Relaxed structures: Rb2LiBi

In Rb2LiBi, a fraction x of the Rb atoms was replaced by K. Every composition used one cell of 8 atoms with 4 of these sites, and the atoms and the lattice relaxed.

Rb2LiBi (Cmcm), relaxed in WC (GPAW):
{"group": "Cmcm", "cell": {"a": 11.127, "b": 8.871, "c": 6.546}, "sites": [["Bi", "4c", 0, 0.2508, 0.25], ["Li", "4a", 0, 0, 0], ["Rb", "8g", 0.169, 0.363, 0.75]]}

Rb2LiBi (Cmcm), relaxed in SCAN (VASP):
{"group": "Cmcm", "cell": {"a": 11.204, "b": 8.928, "c": 6.605}, "sites": [["Bi", "4c", 0, 0.2473, 0.25], ["Li", "4a", 0, 0, 0], ["Rb", "8g", 0.1679, 0.3641, 0.75]]}

Rb2LiBi (Cmcm), relaxed in MS0 (VASP):
{"group": "Cmcm", "cell": {"a": 11.25, "b": 8.901, "c": 6.622}, "sites": [["Bi", "4c", 0, 0.2454, 0.25], ["Li", "4a", 0, 0, 0], ["Rb", "8g", 0.1683, 0.3625, 0.75]]}

Rb2LiBi (Cmcm), relaxed in HISS (our DFT code):
{"group": "Cmcm", "cell": {"a": 11.235, "b": 8.941, "c": 6.611}, "sites": [["Bi", "4c", 0, 0.2454, 0.75], ["Li", "4a", 0, 0, 0], ["Rb", "8g", 0.1678, 0.3639, 0.25]]}

KRb3Li2Bi2 (Pm), relaxed in PBEsol (our DFT code):
{"group": "Pm", "cell": {"a": 6.938, "b": 6.478, "c": 7.151, "beta": 102.67}, "sites": [["Bi", "1a", 0.7543, 0, 0.7439], ["Bi", "1b", 0.2484, 0.5, 0.2566], ["K", "1a", 0.1953, 0, 0.5259], ["Li", "2c", 0.0001, 0.25, 0.0014], ["Rb", "1a", 0.5373, 0, 0.1919], ["Rb", "1b", 0.4603, 0.5, 0.8064], ["Rb", "1b", 0.8042, 0.5, 0.4726]]}

KRb3Li2Bi2 (Pm), relaxed in r2SCAN (our DFT code):
{"group": "Pm", "cell": {"a": 6.993, "b": 6.555, "c": 7.25, "beta": 102.67}, "sites": [["Bi", "1a", 0.7589, 0, 0.7471], ["Bi", "1b", 0.2436, 0.5, 0.2535], ["K", "1a", 0.1983, 0, 0.5252], ["Li", "2c", 0.0002, 0.2501, 0.0013], ["Rb", "1a", 0.5385, 0, 0.194], ["Rb", "1b", 0.4595, 0.5, 0.8045], ["Rb", "1b", 0.8008, 0.5, 0.4731]]}

KRb3Li2Bi2 (Pm), relaxed in HISS (our DFT code):
{"group": "Pm", "cell": {"a": 7.017, "b": 6.55, "c": 7.232, "beta": 102.65}, "sites": [["Bi", "1a", 0.7592, 0, 0.7488], ["Bi", "1b", 0.2436, 0.5, 0.252], ["K", "1a", 0.1972, 0, 0.526], ["Li", "2c", 0.0003, 0.2501, 0.0012], ["Rb", "1a", 0.5373, 0, 0.1943], ["Rb", "1b", 0.4603, 0.5, 0.8041], ["Rb", "1b", 0.8018, 0.5, 0.4724]]}

RbKLiBi (P21/m), relaxed in PBEsol (our DFT code):
{"group": "P2_1/m", "cell": {"a": 6.781, "b": 6.4, "c": 7.199, "beta": 102.37}, "sites": [["Bi", "2e", 0.2435, 0.25, 0.2625], ["K", "2e", 0.1978, 0.75, 0.5231], ["Li", "2a", 0, 0, 0], ["Rb", "2e", 0.4551, 0.25, 0.8081]]}

RbKLiBi (P21/m), relaxed in r2SCAN (our DFT code):
{"group": "P2_1/m", "cell": {"a": 6.809, "b": 6.465, "c": 7.319, "beta": 102.43}, "sites": [["Bi", "2e", 0.238, 0.25, 0.2602], ["K", "2e", 0.2017, 0.75, 0.5217], ["Li", "2a", 0, 0, 0], ["Rb", "2e", 0.4525, 0.25, 0.8063]]}

RbKLiBi (P21/m), relaxed in WC (GPAW):
{"group": "P2_1/m", "cell": {"a": 6.795, "b": 6.417, "c": 7.215, "beta": 102.33}, "sites": [["Bi", "2e", 0.2445, 0.25, 0.2631], ["K", "2e", 0.1973, 0.75, 0.5229], ["Li", "2a", 0, 0, 0], ["Rb", "2e", 0.4545, 0.25, 0.8075]]}

RbKLiBi (P21/m), relaxed in SCAN (VASP):
{"group": "P2_1/m", "cell": {"a": 6.8, "b": 6.453, "c": 7.297, "beta": 102.38}, "sites": [["Bi", "2e", 0.2396, 0.25, 0.2609], ["K", "2e", 0.2006, 0.75, 0.5215], ["Li", "2a", 0, 0, 0], ["Rb", "2e", 0.452, 0.25, 0.8063]]}

RbKLiBi (P21/m), relaxed in MS0 (VASP):
{"group": "P2_1/m", "cell": {"a": 6.825, "b": 6.472, "c": 7.302, "beta": 102.93}, "sites": [["Bi", "2e", 0.2379, 0.25, 0.2592], ["K", "2e", 0.199, 0.75, 0.5209], ["Li", "2a", 0, 0, 0], ["Rb", "2e", 0.4544, 0.25, 0.8084]]}

RbKLiBi (P21/m), relaxed in HISS (our DFT code):
{"group": "P2_1/m", "cell": {"a": 6.847, "b": 6.472, "c": 7.289, "beta": 102.42}, "sites": [["Bi", "2e", 0.2386, 0.25, 0.2579], ["K", "2e", 0.1998, 0.75, 0.5225], ["Li", "2a", 0, 0, 0], ["Rb", "2e", 0.454, 0.25, 0.8054]]}

K3RbLi2Bi2 (Pm), relaxed in PBEsol (our DFT code):
{"group": "Pm", "cell": {"a": 6.814, "b": 6.367, "c": 7.037, "beta": 101.9}, "sites": [["Bi", "1a", 0.2514, 0, 0.2612], ["Bi", "1b", 0.7498, 0.5, 0.7404], ["K", "1a", 0.804, 0, 0.471], ["K", "1b", 0.1947, 0.5, 0.5266], ["K", "1b", 0.5385, 0.5, 0.1927], ["Li", "2c", 0.0011, 0.2503, 0.0005], ["Rb", "1a", 0.4594, 0, 0.807]]}

K3RbLi2Bi2 (Pm), relaxed in r2SCAN (our DFT code):
{"group": "Pm", "cell": {"a": 6.86, "b": 6.431, "c": 7.129, "beta": 101.85}, "sites": [["Bi", "1a", 0.2474, 0, 0.2582], ["Bi", "1b", 0.7545, 0.5, 0.7432], ["K", "1a", 0.8011, 0, 0.472], ["K", "1b", 0.198, 0.5, 0.526], ["K", "1b", 0.539, 0.5, 0.1943], ["Li", "2c", 0.001, 0.2502, 0.0008], ["Rb", "1a", 0.458, 0, 0.8046]]}

K3RbLi2Bi2 (Pm), relaxed in HISS (our DFT code):
{"group": "Pm", "cell": {"a": 6.891, "b": 6.432, "c": 7.117, "beta": 101.86}, "sites": [["Bi", "1a", 0.2468, 0, 0.2565], ["Bi", "1b", 0.7548, 0.5, 0.7453], ["K", "1a", 0.8018, 0, 0.4709], ["K", "1b", 0.1971, 0.5, 0.5269], ["K", "1b", 0.5382, 0.5, 0.1948], ["Li", "2c", 0.001, 0.2501, 0.0007], ["Rb", "1a", 0.4592, 0, 0.8042]]}

K2LiBi (Cmcm), relaxed in HSE06 (our DFT code):
{"group": "Cmcm", "cell": {"a": 10.739, "b": 8.764, "c": 6.383}, "sites": [["Bi", "4c", 0, 0.2543, 0.25], ["K", "8g", 0.1695, 0.364, 0.75], ["Li", "4a", 0, 0, 0]]}

K2LiBi (Cmcm), relaxed in WC (GPAW):
{"group": "Cmcm", "cell": {"a": 10.635, "b": 8.716, "c": 6.33}, "sites": [["Bi", "4c", 0, 0.2585, 0.75], ["K", "8g", 0.1701, 0.364, 0.25], ["Li", "4a", 0, 0, 0]]}

K2LiBi (Cmcm), relaxed in SCAN (VASP):
{"group": "Cmcm", "cell": {"a": 10.684, "b": 8.755, "c": 6.365}, "sites": [["Bi", "4c", 0, 0.2557, 0.25], ["K", "8g", 0.169, 0.3653, 0.75], ["Li", "4a", 0, 0, 0]]}

K2LiBi (Cmcm), relaxed in MS0 (VASP):
{"group": "Cmcm", "cell": {"a": 10.758, "b": 8.716, "c": 6.373}, "sites": [["Bi", "4c", 0, 0.2545, 0.25], ["K", "8g", 0.1696, 0.3633, 0.75], ["Li", "4a", 0, 0, 0]]}

K2LiBi (Cmcm), relaxed in HISS (our DFT code):
{"group": "Cmcm", "cell": {"a": 10.736, "b": 8.785, "c": 6.38}, "sites": [["Bi", "4c", 0, 0.2531, 0.25], ["K", "8g", 0.1689, 0.365, 0.75], ["Li", "4a", 0, 0, 0]]}
